Relaxed structures: Fm-3m LaTe(100) on P63/mmc Co(0001)

4 cells of LaTe(100) on 15 of Co(0001), with [01-1] along [7-5-20]; the film is strained by −0.9% and −4.7% in the plane and +0.8% along its normal. The learned potential PET-MAD placed the film on the substrate, for up to three pairs of terminations. DFT then relaxed up to 6 Å on each side of the interface, with the rest of the substrate held and the rest of the film rigid, and the same atoms of each slab alone.

The interface (90 Co, 16 La and 16 Te atoms), relaxed in r2SCAN+rVV10:
122
Lattice="-2.4663 8.5434 0 -8.6319 -2.1358 0 0 0 35.84" pbc="T T F"
Co -8.632 -0.712 6.728
Co -6.166 -0.712 6.728
Co -3.699 -0.712 6.728
Co -7.399 1.424 6.728
Co -4.933 1.424 6.728
Co -2.466 1.424 6.728
Co -8.632 3.56 6.728
Co -6.166 3.56 6.728
Co -3.699 3.56 6.728
Co -1.233 3.56 6.728
Co -9.865 5.696 6.728
Co -7.399 5.696 6.728
Co -4.933 5.696 6.728
Co -2.466 5.696 6.728
Co -3.699 7.831 6.728
Co -7.399 -1.424 8.729
Co -8.632 0.712 8.729
Co -6.166 0.712 8.729
Co -3.699 0.712 8.729
Co -1.233 0.712 8.729
Co -9.865 2.848 8.729
Co -7.399 2.848 8.729
Co -4.933 2.848 8.729
Co -2.466 2.848 8.729
Co -8.632 4.984 8.729
Co -6.166 4.984 8.729
Co -3.699 4.984 8.729
Co -7.399 7.12 8.729
Co -4.933 7.12 8.729
Co -2.466 7.12 8.729
Co -8.632 -0.712 10.73
Co -6.166 -0.712 10.73
Co -3.699 -0.712 10.73
Co -7.399 1.424 10.73
Co -4.933 1.424 10.73
Co -2.466 1.424 10.73
Co -8.632 3.56 10.73
Co -6.166 3.56 10.73
Co -3.699 3.56 10.73
Co -1.233 3.56 10.73
Co -9.865 5.696 10.73
Co -7.399 5.696 10.73
Co -4.933 5.696 10.73
Co -2.466 5.696 10.73
Co -3.699 7.831 10.73
Co -7.398 -1.424 12.694
Co -8.63 0.711 12.687
Co -6.159 0.712 12.691
Co -3.697 0.718 12.683
Co -1.231 0.711 12.688
Co -9.87 2.844 12.684
Co -7.399 2.845 12.698
Co -4.934 2.843 12.689
Co -2.466 2.848 12.694
Co -8.627 4.988 12.691
Co -6.168 4.985 12.685
Co -3.696 4.987 12.689
Co -7.399 7.113 12.692
Co -4.929 7.121 12.698
Co -2.463 7.114 12.693
Co -6.159 -0.728 14.75
Co -3.688 -0.684 14.716
Co -7.372 1.385 14.746
Co -2.449 1.39 14.74
Co -8.65 3.54 14.719
Co -6.146 3.565 14.733
Co -3.699 3.562 14.733
Co -1.194 3.563 14.74
Co -4.928 5.679 14.735
Co -3.653 7.829 14.75
Co -8.623 -0.715 14.76
Co -4.912 1.422 14.778
Co -9.847 5.699 14.753
Co -7.374 5.678 14.766
Co -2.457 5.68 14.778
Co -7.389 2.845 16.575
Co -2.459 2.844 16.577
Co -4.931 7.115 16.58
Co -7.376 -1.434 16.688
Co -8.622 0.706 16.736
Co -6.115 0.693 16.72
Co -1.217 0.717 16.733
Co -4.939 2.859 16.691
Co -8.621 4.929 16.668
Co -3.72 4.986 16.697
Co -7.344 7.134 16.652
Co -2.428 7.09 16.721
Co -3.65 0.718 16.771
Co -9.848 2.805 16.766
Co -6.176 4.983 16.779
Te -8.537 -0.719 19.107
Te -4.668 0.614 19.217
La -7.425 2.231 19.204
La -2.655 3.011 19.196
Te -10.208 3.82 19.196
La -8.231 6.238 19.225
La -4.366 7.524 19.21
Te -5.411 4.598 19.274
La -8.711 -0.612 22.401
La -4.405 0.462 22.443
La -9.955 3.667 22.434
Te -7.177 2.062 22.505
Te -2.855 3.127 22.498
La -5.631 4.73 22.474
Te -8.409 6.334 22.514
Te -4.093 7.402 22.507
Te -8.712 -0.608 25.615
Te -4.396 0.46 25.615
Te -9.945 3.664 25.615
Te -5.63 4.732 25.615
La -7.17 2.06 25.825
La -2.854 3.128 25.825
La -8.403 6.332 25.825
La -4.088 7.4 25.825
La -8.709 -0.605 28.712
La -4.393 0.464 28.712
La -9.942 3.667 28.712
La -5.626 4.735 28.712
Te -7.168 2.065 29.2
Te -2.852 3.133 29.2
Te -8.401 6.337 29.2
Te -4.085 7.404 29.2

The strained slab of Fm-3m LaTe(100) alone (16 La and 16 Te atoms), relaxed in r2SCAN+rVV10:
32
Lattice="-2.4663 8.5434 0 -8.6319 -2.1358 0 0 0 24" pbc="T T F"
Te -8.701 -0.628 6.85
Te -4.386 0.44 6.849
Te -9.935 3.644 6.849
Te -5.619 4.712 6.849
La -7.16 2.042 7.426
La -2.844 3.11 7.426
La -8.393 6.314 7.426
La -4.077 7.382 7.426
La -8.703 -0.629 10.219
La -4.386 0.439 10.218
La -9.935 3.643 10.218
La -5.62 4.71 10.218
Te -7.161 2.04 10.546
Te -2.846 3.109 10.546
Te -8.395 6.312 10.546
Te -4.078 7.38 10.546
Te -8.706 -0.628 13.532
Te -4.39 0.44 13.532
Te -9.939 3.644 13.532
Te -5.623 4.711 13.532
La -7.164 2.04 13.742
La -2.848 3.108 13.742
La -8.397 6.311 13.742
La -4.081 7.379 13.742
La -8.702 -0.625 16.629
La -4.386 0.443 16.629
La -9.935 3.647 16.629
La -5.619 4.715 16.629
Te -7.161 2.045 17.117
Te -2.845 3.112 17.117
Te -8.394 6.316 17.117
Te -4.078 7.384 17.117
